Relaxed structures: Fm-3m PbF2(111) on Immm Rb2PtS2(011)

6 cells of PbF2(111) on 4 of Rb2PtS2(011), with [1-21] along [100]; the film is strained by +0.9% and −2.5% in the plane and +1.0% along its normal. The learned potential PET-MAD placed the film on the substrate, for up to three pairs of terminations. DFT then relaxed up to 6 Å on each side of the interface, with the rest of the substrate held and the rest of the film rigid, and the same atoms of each slab alone.

The interface (72 F, 36 Pb, 16 Pt, 32 Rb and 32 S atoms), relaxed in r2SCAN+rVV10:
188
Lattice="-7.283 0 0 0 -12.191 0 0 0 56" pbc="T T F"
Rb -3.644 -10.524 6.98
Rb -0.003 -10.524 6.98
Rb -5.465 -4.429 6.98
Rb -1.823 -4.429 6.98
S -5.467 -7.806 7.485
S -1.826 -7.806 7.485
S -3.646 -1.711 7.485
S -0.005 -1.711 7.485
Pt -3.648 -6.911 8.717
Pt -0.006 -6.911 8.717
Pt -5.468 -0.816 8.717
Pt -1.827 -0.816 8.717
S -3.647 -12.067 9.925
S -0.006 -12.067 9.925
S -5.468 -5.971 9.925
S -1.827 -5.971 9.925
Rb -5.466 -9.305 10.543
Rb -1.824 -9.305 10.543
Rb -3.645 -3.21 10.543
Rb -0.004 -3.21 10.543
Rb -3.642 -6.228 12.745
Rb 0 -6.228 12.745
Rb -5.462 -0.133 12.745
Rb -1.821 -0.133 12.745
S -3.642 -9.562 13.317
S 0 -9.562 13.317
S -5.462 -3.466 13.317
S -1.821 -3.466 13.317
Pt -5.462 -8.652 14.543
Pt -1.821 -8.652 14.543
Pt -3.642 -2.557 14.543
Pt 0 -2.557 14.543
S -3.642 -7.743 15.769
S 0 -7.743 15.769
S -5.462 -1.647 15.769
S -1.821 -1.647 15.769
Rb -3.642 -11.077 16.341
Rb 0 -11.077 16.341
Rb -5.462 -4.981 16.341
Rb -1.821 -4.981 16.341
Rb -5.462 -7.997 18.578
Rb -1.821 -7.997 18.578
Rb -3.642 -1.902 18.578
Rb 0 -1.902 18.578
S -5.462 -11.331 19.15
S -1.821 -11.331 19.15
S -3.642 -5.236 19.15
S 0 -5.236 19.15
Pt -3.642 -10.422 20.376
Pt 0 -10.422 20.376
Pt -5.462 -4.326 20.376
Pt -1.821 -4.326 20.376
S -5.462 -9.512 21.602
S -1.821 -9.512 21.602
S -3.642 -3.417 21.602
S 0 -3.417 21.602
Rb -3.642 -6.751 22.174
Rb 0 -6.751 22.174
Rb -5.462 -0.655 22.174
Rb -1.821 -0.655 22.174
Rb -7.279 -9.781 24.401
Rb -3.636 -9.793 24.398
Rb -5.473 -3.655 24.426
Rb -1.833 -3.678 24.425
S -5.41 -6.957 24.922
S -1.788 -6.998 24.948
S -3.686 -0.865 25.022
S -0.071 -0.852 25.031
Pt -7.239 -6.118 26.192
Pt -3.601 -6.124 26.22
Pt -5.528 -12.179 26.277
Pt -1.872 -0.005 26.32
S -5.422 -5.263 27.468
S -1.748 -5.283 27.485
S -3.736 -11.352 27.578
S -0.05 -11.36 27.573
Rb -5.564 -8.612 27.756
Rb -1.907 -8.626 27.825
Rb -3.554 -2.531 27.932
Rb -7.199 -2.534 27.962
F -5.431 -1.633 29.892
F -1.842 -3.253 30.073
F -5.549 -9.516 30.24
F -1.858 -7.566 30.279
F -2.033 -11.565 30.448
Pb -4.387 -11.648 30.514
Pb -0.906 -5.439 30.67
F -5.69 -5.498 31.007
Pb -0.704 -9.61 31.204
Pb -4.406 -7.526 31.202
Pb -4.472 -3.503 31.227
Pb -0.809 -1.312 31.203
F -2.975 -5.465 31.909
F -6.729 -11.581 31.983
F -3.147 -9.53 31.98
F -6.721 -7.692 32.017
F -6.721 -3.247 31.984
F -3.113 -1.427 31.965
F -4.38 -7.452 33.529
F -0.774 -9.581 33.57
F -0.727 -5.48 33.579
F -4.407 -3.501 33.572
F -0.799 -1.383 33.572
F -4.373 -11.583 33.723
Pb -6.728 -11.576 34.504
Pb -3.181 -9.604 34.458
Pb -6.823 -7.468 34.466
Pb -3.079 -5.484 34.51
Pb -6.828 -3.487 34.476
Pb -3.183 -1.363 34.484
F -1.928 -11.577 35.352
F -5.57 -9.545 35.352
F -1.928 -7.513 35.352
F -5.57 -5.482 35.352
F -1.928 -3.45 35.352
F -5.57 -1.418 35.352
F -6.818 -11.575 37.047
F -3.177 -9.543 37.047
F -6.818 -7.511 37.047
F -3.177 -5.48 37.047
F -6.818 -3.448 37.047
F -3.177 -1.416 37.047
Pb -1.944 -11.578 37.918
Pb -5.586 -9.546 37.918
Pb -1.944 -7.514 37.918
Pb -5.586 -5.482 37.918
Pb -1.944 -3.451 37.918
Pb -5.586 -1.419 37.918
F -4.356 -11.577 38.79
F -0.715 -9.545 38.79
F -4.356 -7.513 38.79
F -0.715 -5.482 38.79
F -4.356 -3.45 38.79
F -0.715 -1.418 38.79
F -1.963 -11.575 40.485
F -5.604 -9.543 40.485
F -1.963 -7.511 40.485
F -5.604 -5.48 40.485
F -1.963 -3.448 40.485
F -5.604 -1.416 40.485
Pb -4.372 -11.578 41.356
Pb -0.731 -9.546 41.356
Pb -4.372 -7.514 41.356
Pb -0.731 -5.482 41.356
Pb -4.372 -3.451 41.356
Pb -0.731 -1.419 41.356
F -6.784 -11.577 42.227
F -3.142 -9.545 42.227
F -6.784 -7.513 42.227
F -3.142 -5.482 42.227
F -6.784 -3.45 42.227
F -3.142 -1.418 42.227
F -4.39 -11.575 43.923
F -0.749 -9.543 43.923
F -4.39 -7.511 43.923
F -0.749 -5.48 43.923
F -4.39 -3.448 43.923
F -0.749 -1.416 43.923
Pb -6.803 -11.575 44.809
Pb -3.162 -9.543 44.809
Pb -6.803 -7.511 44.809
Pb -3.162 -5.479 44.809
Pb -6.803 -3.448 44.809
Pb -3.162 -1.416 44.809
F -1.926 -11.572 45.744
F -5.568 -9.541 45.744
F -1.926 -7.509 45.744
F -5.568 -5.477 45.744
F -1.926 -3.445 45.744
F -5.568 -1.413 45.744
F -6.824 -11.574 47.282
F -3.182 -9.542 47.282
F -6.824 -7.51 47.282
F -3.182 -5.479 47.282
F -6.824 -3.447 47.282
F -3.182 -1.415 47.282
Pb -1.952 -11.577 48.227
Pb -5.593 -9.546 48.227
Pb -1.952 -7.514 48.227
Pb -5.593 -5.482 48.227
Pb -1.952 -3.45 48.227
Pb -5.593 -1.418 48.227
F -4.361 -11.572 48.931
F -0.719 -9.54 48.931
F -4.361 -7.508 48.931
F -0.719 -5.477 48.931
F -4.361 -3.445 48.931
F -0.719 -1.413 48.931

The strained slab of Fm-3m PbF2(111) alone (72 F and 36 Pb atoms), relaxed in r2SCAN+rVV10:
108
Lattice="-7.283 0 0 0 -12.191 0 0 0 32" pbc="T T F"
F -5.601 -5.489 6.745
F -1.956 -11.584 6.753
F -5.601 -9.552 6.751
F -1.956 -7.521 6.752
F -1.954 -3.457 6.751
F -5.599 -1.426 6.75
Pb -4.377 -11.586 7.442
Pb -0.736 -9.553 7.446
Pb -4.377 -7.52 7.445
Pb -0.736 -5.491 7.447
Pb -4.377 -3.458 7.442
Pb -0.735 -1.426 7.445
F -6.784 -11.585 8.371
F -3.142 -9.553 8.374
F -6.785 -7.521 8.373
F -3.143 -5.488 8.375
F -6.784 -3.459 8.373
F -3.142 -1.425 8.375
F -4.405 -11.584 9.9
F -0.766 -9.553 9.902
F -4.401 -7.517 9.899
F -0.76 -5.49 9.899
F -4.404 -3.457 9.899
F -0.765 -1.426 9.902
Pb -6.812 -11.584 10.839
Pb -3.171 -9.551 10.841
Pb -6.809 -7.52 10.84
Pb -3.168 -5.488 10.842
Pb -6.811 -3.458 10.841
Pb -3.17 -1.425 10.843
F -1.938 -11.584 11.719
F -5.579 -9.552 11.719
F -1.938 -7.521 11.719
F -5.579 -5.489 11.719
F -1.938 -3.457 11.719
F -5.579 -1.425 11.719
F -6.828 -11.582 13.414
F -3.186 -9.55 13.414
F -6.828 -7.519 13.414
F -3.186 -5.487 13.414
F -6.828 -3.455 13.414
F -3.186 -1.423 13.414
Pb -1.954 -11.585 14.285
Pb -5.596 -9.553 14.285
Pb -1.954 -7.521 14.285
Pb -5.596 -5.49 14.285
Pb -1.954 -3.458 14.285
Pb -5.596 -1.426 14.285
F -4.366 -11.584 15.156
F -0.724 -9.552 15.156
F -4.366 -7.521 15.156
F -0.724 -5.489 15.156
F -4.366 -3.457 15.156
F -0.724 -1.425 15.156
F -1.972 -11.582 16.852
F -5.614 -9.55 16.852
F -1.972 -7.519 16.852
F -5.614 -5.487 16.852
F -1.972 -3.455 16.852
F -5.614 -1.423 16.852
Pb -4.382 -11.585 17.723
Pb -0.74 -9.553 17.723
Pb -4.382 -7.521 17.723
Pb -0.74 -5.49 17.723
Pb -4.382 -3.458 17.723
Pb -0.74 -1.426 17.723
F -6.793 -11.584 18.594
F -3.152 -9.552 18.594
F -6.793 -7.521 18.594
F -3.152 -5.489 18.594
F -6.793 -3.457 18.594
F -3.152 -1.425 18.594
F -4.4 -11.582 20.29
F -0.758 -9.55 20.29
F -4.4 -7.519 20.29
F -0.758 -5.487 20.29
F -4.4 -3.455 20.29
F -0.758 -1.423 20.29
Pb -6.813 -11.582 21.175
Pb -3.171 -9.55 21.175
Pb -6.813 -7.518 21.175
Pb -3.171 -5.487 21.175
Pb -6.813 -3.455 21.175
Pb -3.171 -1.423 21.175
F -1.936 -11.579 22.111
F -5.577 -9.548 22.111
F -1.936 -7.516 22.111
F -5.577 -5.484 22.111
F -1.936 -3.452 22.111
F -5.577 -1.42 22.111
F -6.833 -11.581 23.649
F -3.192 -9.549 23.649
F -6.833 -7.518 23.649
F -3.192 -5.486 23.649
F -6.833 -3.454 23.649
F -3.192 -1.422 23.649
Pb -1.961 -11.584 24.594
Pb -5.603 -9.553 24.594
Pb -1.961 -7.521 24.594
Pb -5.603 -5.489 24.594
Pb -1.961 -3.457 24.594
Pb -5.603 -1.425 24.594
F -4.37 -11.579 25.297
F -0.729 -9.547 25.297
F -4.37 -7.516 25.297
F -0.729 -5.484 25.297
F -4.37 -3.452 25.297
F -0.729 -1.42 25.297
